Relaxed crystal structures

MgAl2O4 (Fd-3m), relaxed in PBE:
{"group": "Fd-3m", "origin": 2, "cell": {"a": 8.169}, "sites": [["Mg", "8a", 0.125, 0.125, 0.125], ["Al", "16d", 0.5, 0.5, 0.5], ["O", "32e", 0.2635, 0.2635, 0.2635]]}

AlTaO4 (C2/m), relaxed in PBE:
{"group": "C2/m", "cell": {"a": 12.257, "b": 3.81, "c": 6.512, "beta": 107.69}, "sites": [["Ta", "4i", 0.1055, 0, 0.7333], ["Al", "4i", 0.2007, 0, 0.3202], ["O", "4i", 0.1408, 0, 0.0252], ["O", "4i", 0.2619, 0, 0.6419], ["O", "4i", 0.0571, 0, 0.3637], ["O", "4i", 0.3585, 0, 0.2963]]}

AlTaO4 (I41md), relaxed in PBE:
{"group": "I4_1md", "cell": {"a": 6.533, "c": 5.957}, "sites": [["Ta", "4a", 0, 0, 0], ["Al", "4a", 0, 0, 0.4898], ["O", "8b", 0, 0.306, 0.9776], ["O", "8b", 0, 0.3005, 0.4897]]}

Al2Ta4O13 (C2/m), relaxed in PBE:
{"group": "C2/m", "cell": {"a": 12.618, "b": 3.837, "c": 10.312, "beta": 101.48}, "sites": [["Ta", "4i", 0.1516, 0, 0.0283], ["Ta", "4i", 0.9089, 0, 0.3624], ["Al", "4i", 0.2123, 0, 0.3906], ["O", "2a", 0, 0, 0], ["O", "4i", 0.3146, 0, -0.0069], ["O", "4i", 0.1767, 0, 0.2092], ["O", "4i", 0.8837, 0, 0.1828], ["O", "4i", 0.7489, 0, 0.4148], ["O", "4i", 0.064, 0, 0.4126], ["O", "4i", 0.3722, 0, 0.3801]]}

AlHfTaO6 (P-31c), relaxed in PBE:
{"group": "P-31c", "cell": {"a": 5.03, "c": 9.187}, "sites": [["Hf", "2b", 0, 0, 0], ["Ta", "2c", "1/3", "2/3", 0.25], ["Al", "2d", "2/3", "1/3", 0.25], ["O", "12i", 0.349, 0.0099, 0.1342]]}

CaAlTaO5 (C2/c), relaxed in PBE:
{"group": "C2/c", "cell": {"a": 6.825, "b": 8.995, "c": 7.46, "beta": 114.85}, "sites": [["Ca", "4e", 0, 0.1692, 0.25], ["Ta", "4b", 0.5, 0, 0.5], ["Al", "4e", 0, 0.1828, 0.75], ["O", "4e", 0.5, 0.0726, 0.75], ["O", "8f", 0.1924, 0.0561, 0.9091], ["O", "8f", 0.3996, 0.2051, 0.3894]]}

Al2Ta4O13 (C2/m), relaxed in PBE:
{"group": "C2/m", "cell": {"a": 20.208, "b": 3.845, "c": 8.723, "beta": 133.7}, "sites": [["Ta", "4i", 0.1004, 0, 0.3042], ["Ta", "4i", 0.8921, 0, 0.2747], ["Al", "4i", 0.2785, 0, 0.3012], ["O", "2a", 0, 0, 0], ["O", "4i", 0.375, 0, 0.2987], ["O", "4i", 0.1937, 0, 0.3172], ["O", "4i", 0.0073, 0, 0.3595], ["O", "4i", 0.8087, 0, 0.3487], ["O", "4i", 0.6149, 0, 0.3766], ["O", "4i", 0.1895, 0, 0.0121]]}

AlHfTaO6 (P42nm), relaxed in PBE:
{"group": "P4_2nm", "cell": {"a": 4.705, "c": 9.191}, "sites": [["Hf", "2a", 0, 0, 0], ["Al", "2a", 0, 0, 0.3308], ["Ta", "2a", 0, 0, 0.6647], ["O", "4c", 0.3138, 0.3138, 0.9914], ["O", "4c", 0.2965, 0.2965, 0.3215], ["O", "4c", 0.3029, 0.3029, 0.6739]]}
